Relaxed crystal structures

Y3Zn4Si4 (Immm), relaxed in r2SCAN:
{"group": "Immm", "cell": {"a": 4.143, "b": 6.716, "c": 14.242}, "sites": [["Y", "2a", 0, 0, 0], ["Y", "4j", 0.5, 0, 0.3718], ["Zn", "8l", 0, 0.3133, 0.3409], ["Si", "4h", 0, 0.179, 0.5], ["Si", "4i", 0, 0, 0.2136]]}

NaYSi4 (I-4m2), relaxed in r2SCAN:
{"group": "I-4m2", "cell": {"a": 4.177, "c": 13.465}, "sites": [["Y", "2a", 0, 0, 0], ["Na", "2c", 0, 0.5, 0.25], ["Si", "4e", 0, 0, 0.4161], ["Si", "4f", 0, 0.5, 0.6641]]}

YMg2Si2 (P-3m1), relaxed in r2SCAN:
{"group": "P-3m1", "cell": {"a": 4.371, "c": 6.848}, "sites": [["Y", "1a", 0, 0, 0], ["Mg", "2d", "1/3", "2/3", 0.36], ["Si", "2d", "1/3", "2/3", 0.7694]]}
